Relaxed crystal structures

Mg2PtCd (Fm-3m), relaxed in PBE:
{"group": "Fm-3m", "cell": {"a": 6.604}, "sites": [["Pt", "4a", 0, 0, 0], ["Cd", "4b", 0.5, 0.5, 0.5], ["Mg", "8c", 0.25, 0.25, 0.25]]}

Li2PtSn (F-43m), relaxed in PBE:
{"group": "F-43m", "cell": {"a": 6.357}, "sites": [["Li", "4a", 0, 0, 0], ["Li", "4c", 0.25, 0.25, 0.25], ["Pt", "4b", 0.5, 0.5, 0.5], ["Sn", "4d", 0.75, 0.75, 0.75]]}

Na2PtIn (F-43m), relaxed in PBE:
{"group": "F-43m", "cell": {"a": 6.884}, "sites": [["Na", "4a", 0, 0, 0], ["Na", "4c", 0.25, 0.25, 0.25], ["Pt", "4b", 0.5, 0.5, 0.5], ["In", "4d", 0.75, 0.75, 0.75]]}

Li2PtGa (P42/mmc), relaxed in r2SCAN:
{"group": "P4_2/mmc", "cell": {"a": 4.264, "c": 6.026}, "sites": [["Pt", "2c", 0, 0.5, 0], ["Ga", "2e", 0, 0, 0.25], ["Li", "2f", 0.5, 0.5, 0.25], ["Li", "2d", 0, 0.5, 0.5]]}

Li2PtSi (P63/mmc), relaxed in r2SCAN:
{"group": "P6_3/mmc", "cell": {"a": 4.085, "c": 8.433}, "sites": [["Li", "4f", "1/3", "2/3", 0.58], ["Pt", "2c", "1/3", "2/3", 0.25], ["Si", "2b", 0, 0, 0.25]]}

Li2PtSn (P42/mmc), relaxed in r2SCAN:
{"group": "P4_2/mmc", "cell": {"a": 4.338, "c": 6.735}, "sites": [["Pt", "2c", 0, 0.5, 0], ["Sn", "2e", 0, 0, 0.25], ["Li", "2f", 0.5, 0.5, 0.25], ["Li", "2d", 0, 0.5, 0.5]]}
